Relaxed structures: monolayer ZrNCl on Cu(111)

The learned potential PET-MAD placed the sheet on the contact. DFT then relaxed the sheet and the contact's outer planes.

The sheet on a slab of the contact (Cl18Cu95N18Zr18), relaxed in r2SCAN+rVV10:
149
Lattice="10.8109 0 0 -5.4055 9.3626 0 0 0 31.4908" pbc="T T F"
Cu 1.423 0.164 6.978
Cu 5.69 0.657 6.978
Cu 9.957 1.15 6.978
Cu 3.414 1.643 6.978
Cu 7.681 2.135 6.978
Cu 1.138 2.628 6.978
Cu 5.406 3.121 6.978
Cu -1.138 3.614 6.978
Cu 3.129 4.106 6.978
Cu 7.397 4.599 6.978
Cu 0.854 5.092 6.978
Cu 5.121 5.585 6.978
Cu -1.423 6.077 6.978
Cu 2.845 6.57 6.978
Cu -3.698 7.063 6.978
Cu 0.569 7.556 6.978
Cu 4.836 8.049 6.978
Cu -1.707 8.541 6.978
Cu 2.56 9.034 6.978
Cu 0 0 9.041
Cu 4.268 0.493 9.041
Cu 8.535 0.986 9.041
Cu 1.991 1.478 9.041
Cu 6.259 1.971 9.041
Cu -0.285 2.464 9.041
Cu 3.983 2.957 9.041
Cu 8.251 3.449 9.041
Cu 1.707 3.942 9.041
Cu 5.975 4.435 9.041
Cu -0.569 4.928 9.041
Cu 3.698 5.42 9.041
Cu -2.845 5.913 9.041
Cu 1.422 6.406 9.041
Cu 5.69 6.899 9.041
Cu -0.853 7.391 9.041
Cu 3.414 7.884 9.041
Cu -3.13 8.377 9.041
Cu 1.138 8.87 9.041
Cu 2.845 0.328 11.109
Cu 7.113 0.821 11.109
Cu 0.569 1.314 11.109
Cu 4.836 1.807 11.109
Cu 9.104 2.3 11.109
Cu 2.56 2.792 11.109
Cu 6.828 3.285 11.109
Cu 0.284 3.778 11.109
Cu 4.552 4.271 11.109
Cu -1.991 4.763 11.109
Cu 2.276 5.256 11.109
Cu 6.544 5.749 11.109
Cu 0 6.242 11.109
Cu 4.267 6.734 11.109
Cu -2.276 7.227 11.109
Cu 1.992 7.72 11.109
Cu -4.552 8.213 11.109
Cu -0.284 8.706 11.109
Cu 3.983 9.198 11.109
Cu 1.423 0.164 13.173
Cu 5.69 0.657 13.173
Cu 9.957 1.15 13.173
Cu 3.414 1.643 13.173
Cu 7.681 2.135 13.173
Cu 1.138 2.628 13.173
Cu 5.406 3.121 13.173
Cu -1.138 3.614 13.173
Cu 3.129 4.106 13.173
Cu 7.397 4.599 13.173
Cu 0.854 5.092 13.173
Cu 5.121 5.585 13.173
Cu -1.423 6.077 13.173
Cu 2.845 6.57 13.173
Cu -3.698 7.063 13.173
Cu 0.569 7.556 13.173
Cu 4.836 8.049 13.173
Cu -1.707 8.541 13.173
Cu 2.56 9.034 13.173
Cu 0 0 15.22
Cu 4.268 0.493 15.238
Cu 1.991 1.478 15.235
Cu 6.259 1.972 15.222
Cu -0.284 2.464 15.228
Cu 3.982 2.957 15.234
Cu 8.25 3.45 15.226
Cu 1.706 3.943 15.222
Cu 5.975 4.435 15.229
Cu -0.569 4.928 15.228
Cu 3.698 5.421 15.22
Cu -2.845 5.914 15.229
Cu 1.422 6.407 15.25
Cu 5.689 6.899 15.248
Cu -0.854 7.392 15.226
Cu 3.414 7.884 15.219
Cu -3.13 8.377 15.222
Cu 1.138 8.87 15.219
Cu 8.535 0.985 15.25
Cl 1.536 0.607 18.288
Cl 5.134 0.604 18.287
Cl 8.738 0.608 18.283
Cl -0.269 3.724 18.289
Cl 3.338 3.723 18.288
Cl 6.938 3.727 18.289
Cl -2.068 6.845 18.289
Cl 1.534 6.84 18.283
Cl 5.143 6.848 18.284
Zr 1.534 2.684 20.117
Zr 5.137 2.685 20.117
Zr 8.741 2.685 20.116
Zr -0.268 5.805 20.116
Zr 3.336 5.805 20.116
Zr 6.94 5.806 20.117
Zr -2.069 8.927 20.117
Zr 1.533 8.927 20.115
Zr 5.138 8.927 20.116
N -0.269 1.644 20.553
N 3.336 1.645 20.555
N 6.939 1.644 20.553
N -2.07 4.765 20.555
N 1.535 4.765 20.553
N 5.138 4.766 20.554
N -3.871 7.887 20.554
N -0.267 7.885 20.553
N 3.336 7.886 20.55
N 1.533 2.684 22.276
N 5.138 2.686 22.276
N 8.741 2.684 22.276
N -0.267 5.805 22.276
N 3.336 5.806 22.275
N 6.94 5.806 22.276
N -2.069 8.926 22.276
N 1.534 8.926 22.275
N 5.137 8.926 22.275
Zr -0.268 1.644 22.728
Zr 3.336 1.645 22.728
Zr 6.939 1.644 22.728
Zr -2.07 4.765 22.729
Zr 1.534 4.765 22.728
Zr 5.138 4.766 22.728
Zr -3.871 7.886 22.728
Zr -0.267 7.886 22.728
Zr 3.336 7.886 22.727
Cl 1.534 0.604 24.533
Cl 5.138 0.604 24.533
Cl 8.741 0.604 24.532
Cl -0.268 3.725 24.533
Cl 3.336 3.725 24.533
Cl 6.939 3.725 24.533
Cl -2.069 6.846 24.533
Cl 1.534 6.846 24.532
Cl 5.137 6.846 24.532

The sheet on a slab of the contact (Cl18Cu114N18Zr18), relaxed in r2SCAN+rVV10:
168
Lattice="10.8109 0 0 -5.4055 9.3626 0 0 0 33.5792" pbc="T T F"
Cu 2.845 0.328 7.008
Cu 7.113 0.821 7.008
Cu 0.569 1.314 7.008
Cu 4.836 1.807 7.008
Cu 9.104 2.3 7.008
Cu 2.56 2.792 7.008
Cu 6.828 3.285 7.008
Cu 0.284 3.778 7.008
Cu 4.552 4.271 7.008
Cu -1.991 4.763 7.008
Cu 2.276 5.256 7.008
Cu 6.544 5.749 7.008
Cu 0 6.242 7.008
Cu 4.267 6.734 7.008
Cu -2.276 7.227 7.008
Cu 1.992 7.72 7.008
Cu -4.552 8.213 7.008
Cu -0.284 8.706 7.008
Cu 3.983 9.198 7.008
Cu 1.423 0.164 9.067
Cu 5.69 0.657 9.067
Cu 9.957 1.15 9.067
Cu 3.414 1.643 9.067
Cu 7.681 2.135 9.067
Cu 1.138 2.628 9.067
Cu 5.406 3.121 9.067
Cu -1.138 3.614 9.067
Cu 3.129 4.106 9.067
Cu 7.397 4.599 9.067
Cu 0.854 5.092 9.067
Cu 5.121 5.585 9.067
Cu -1.423 6.077 9.067
Cu 2.845 6.57 9.067
Cu -3.698 7.063 9.067
Cu 0.569 7.556 9.067
Cu 4.836 8.049 9.067
Cu -1.707 8.541 9.067
Cu 2.56 9.034 9.067
Cu 0 0 11.135
Cu 4.268 0.493 11.135
Cu 8.535 0.986 11.135
Cu 1.991 1.478 11.135
Cu 6.259 1.971 11.135
Cu -0.285 2.464 11.135
Cu 3.983 2.957 11.135
Cu 8.251 3.449 11.135
Cu 1.707 3.942 11.135
Cu 5.975 4.435 11.135
Cu -0.569 4.928 11.135
Cu 3.698 5.42 11.135
Cu -2.845 5.913 11.135
Cu 1.422 6.406 11.135
Cu 5.69 6.899 11.135
Cu -0.853 7.391 11.135
Cu 3.414 7.884 11.135
Cu -3.13 8.377 11.135
Cu 1.138 8.87 11.135
Cu 2.845 0.328 13.209
Cu 7.113 0.821 13.209
Cu 0.569 1.314 13.209
Cu 4.836 1.807 13.209
Cu 9.104 2.3 13.209
Cu 2.56 2.792 13.209
Cu 6.828 3.285 13.209
Cu 0.284 3.778 13.209
Cu 4.552 4.271 13.209
Cu -1.991 4.763 13.209
Cu 2.276 5.256 13.209
Cu 6.544 5.749 13.209
Cu 0 6.242 13.209
Cu 4.267 6.734 13.209
Cu -2.276 7.227 13.209
Cu 1.992 7.72 13.209
Cu -4.552 8.213 13.209
Cu -0.284 8.706 13.209
Cu 3.983 9.198 13.209
Cu 1.423 0.164 15.274
Cu 5.69 0.657 15.274
Cu 9.957 1.15 15.274
Cu 3.414 1.643 15.274
Cu 7.681 2.135 15.274
Cu 1.138 2.628 15.274
Cu 5.406 3.121 15.274
Cu -1.138 3.614 15.274
Cu 3.129 4.106 15.274
Cu 7.397 4.599 15.274
Cu 0.854 5.092 15.274
Cu 5.121 5.585 15.274
Cu -1.423 6.077 15.274
Cu 2.845 6.57 15.274
Cu -3.698 7.063 15.274
Cu 0.569 7.556 15.274
Cu 4.836 8.049 15.274
Cu -1.707 8.541 15.274
Cu 2.56 9.034 15.274
Cu 0 0 17.316
Cu 4.268 0.493 17.335
Cu 1.992 1.478 17.331
Cu 6.26 1.971 17.318
Cu -0.284 2.464 17.324
Cu 3.982 2.957 17.331
Cu 8.25 3.449 17.322
Cu 1.707 3.942 17.318
Cu 5.975 4.434 17.326
Cu -0.569 4.927 17.324
Cu 3.699 5.42 17.316
Cu -2.845 5.914 17.325
Cu 5.689 6.899 17.347
Cu -0.854 7.392 17.322
Cu 3.414 7.884 17.314
Cu -3.129 8.377 17.318
Cu 1.138 8.87 17.315
Cu 8.536 0.985 17.351
Cu 1.423 6.407 17.351
Cl 1.536 0.606 20.34
Cl 5.133 0.602 20.339
Cl 8.737 0.607 20.332
Cl -0.269 3.722 20.34
Cl 3.337 3.721 20.34
Cl 6.937 3.726 20.34
Cl -2.068 6.843 20.34
Cl 1.533 6.838 20.333
Cl 5.144 6.847 20.334
Zr 1.534 2.683 22.172
Zr 5.137 2.684 22.172
Zr 8.74 2.684 22.171
Zr -0.268 5.803 22.171
Zr 3.336 5.804 22.17
Zr 6.94 5.805 22.172
Zr -2.069 8.925 22.172
Zr 1.533 8.925 22.17
Zr 5.138 8.926 22.17
N -0.269 1.643 22.605
N 3.336 1.643 22.607
N 6.938 1.643 22.605
N -2.07 4.764 22.607
N 1.534 4.764 22.605
N 5.138 4.765 22.605
N -3.871 7.886 22.606
N -0.267 7.884 22.605
N 3.336 7.885 22.601
N 1.533 2.683 24.33
N 5.137 2.684 24.329
N 8.74 2.683 24.329
N -0.268 5.804 24.329
N 3.335 5.805 24.328
N 6.939 5.805 24.33
N -2.069 8.925 24.329
N 1.534 8.925 24.328
N 5.137 8.925 24.328
Zr -0.269 1.643 24.78
Zr 3.336 1.643 24.781
Zr 6.939 1.643 24.78
Zr -2.07 4.764 24.781
Zr 1.534 4.764 24.78
Zr 5.137 4.765 24.78
Zr -3.871 7.885 24.78
Zr -0.267 7.884 24.78
Zr 3.336 7.885 24.779
Cl 1.534 0.602 26.585
Cl 5.138 0.603 26.585
Cl 8.741 0.602 26.585
Cl -0.268 3.723 26.585
Cl 3.335 3.724 26.585
Cl 6.939 3.724 26.585
Cl -2.069 6.845 26.585
Cl 1.534 6.845 26.585
Cl 5.137 6.845 26.585
